Relaxed structures: Al

The outermost plane of Al on both faces of a (10-11) film of Al was replaced by Co, Cu or In. The film has 10 atoms in its cell. They relaxed, at the in-plane lattice that an earlier step gave it.

A (10-11) film of Al, about 11 Å thick, relaxed in PBEsol (GPAW):
10
Lattice="2.8402 0 0 -1.4201 5.2784 0 0 0 22.0784" pbc="T T F"
Al 0 1.853 6.525
Al 0 4.67 6.816
Al 1.42 2.976 8.706
Al 0 0.506 9.032
Al 0 4.097 10.871
Al 1.42 1.633 11.207
Al 1.42 5.224 13.046
Al 0 2.754 13.372
Al 1.42 1.06 15.262
Al 1.42 3.877 15.553

A (10-11) film of Al, about 11 Å thick, relaxed in BEEF-vdW (VASP):
10
Lattice="2.8402 0 0 -1.4201 5.2784 0 0 0 22.0784" pbc="T T F"
Al 0 1.867 6.503
Al 0 4.68 6.802
Al 1.42 2.976 8.705
Al 0 0.507 9.026
Al 0 4.098 10.872
Al 1.42 1.632 11.206
Al 1.42 5.223 13.052
Al 0 2.755 13.374
Al 1.42 1.05 15.276
Al 1.42 3.864 15.576

A (10-11) film of Al, about 11 Å thick, with Co for the outermost Al, relaxed in PBEsol (GPAW):
10
Lattice="2.8402 0 0 -1.4201 5.2784 0 0 0 22.0066" pbc="T T F"
Al 0 5.115 6.772
Co 0 1.743 7.122
Al 1.42 3.171 8.376
Al 0 0.698 9.174
Al 0 4.045 10.676
Al 1.42 1.685 11.33
Al 1.42 5.032 12.833
Al 0 2.559 13.631
Co 1.42 3.987 14.884
Al 1.42 0.616 15.235

A (10-11) film of Al, about 11 Å thick, with Co for the outermost Al, relaxed in BEEF-vdW (VASP):
10
Lattice="2.8402 0 0 -1.4201 5.2784 0 0 0 22.0066" pbc="T T F"
Al 0 5.057 6.754
Co 0 1.738 7.088
Al 1.42 3.143 8.416
Al 0 0.663 9.154
Al 0 4.049 10.705
Al 1.42 1.681 11.301
Al 1.42 5.068 12.853
Al 0 2.587 13.59
Co 1.42 3.993 14.919
Al 1.42 0.674 15.252

A (10-11) film of Al, about 11 Å thick, with Cu for the outermost Al, relaxed in PBEsol (GPAW):
10
Lattice="2.8402 0 0 -1.4201 5.2784 0 0 0 22.0066" pbc="T T F"
Al 0 4.811 6.795
Cu 0 1.675 6.916
Al 1.42 3.005 8.503
Al 0 0.49 9.126
Al 0 4.052 10.816
Al 1.42 1.678 11.191
Al 1.42 5.24 12.88
Al 0 2.726 13.503
Cu 1.42 4.055 15.091
Al 1.42 0.92 15.212

A (10-11) film of Al, about 11 Å thick, with Cu for the outermost Al, relaxed in BEEF-vdW (VASP):
10
Lattice="2.8402 0 0 -1.4201 5.2784 0 0 0 22.0066" pbc="T T F"
Cu 0 1.71 6.836
Al 0 4.773 6.776
Al 1.42 2.999 8.537
Al 0 0.489 9.1
Al 0 4.063 10.823
Al 1.42 1.668 11.183
Al 1.42 5.241 12.907
Al 0 2.731 13.469
Al 1.42 0.957 15.231
Cu 1.42 4.02 15.171

A (10-11) film of Al, about 11 Å thick, with In for the outermost Al, relaxed in PBEsol (GPAW):
10
Lattice="2.8402 0 0 -1.4201 5.2784 0 0 0 22.0066" pbc="T T F"
In 0 1.974 5.937
Al 0 4.726 6.831
Al 1.42 2.984 8.624
Al 0 0.554 8.972
Al 0 4.109 10.814
Al 1.42 1.621 11.193
Al 1.42 5.177 13.034
Al 0 2.746 13.383
Al 1.42 1.004 15.176
In 1.42 3.757 16.069

A (10-11) film of Al, about 11 Å thick, with In for the outermost Al, relaxed in BEEF-vdW (VASP):
10
Lattice="2.8402 0 0 -1.4201 5.2784 0 0 0 22.0066" pbc="T T F"
In 0 2.144 5.652
Al 0 4.872 6.836
Al 1.42 3.025 8.542
Al 0 0.61 9.007
Al 0 4.097 10.786
Al 1.42 1.634 11.221
Al 1.42 5.12 13
Al 0 2.705 13.465
Al 1.42 0.859 15.171
In 1.42 3.586 16.355
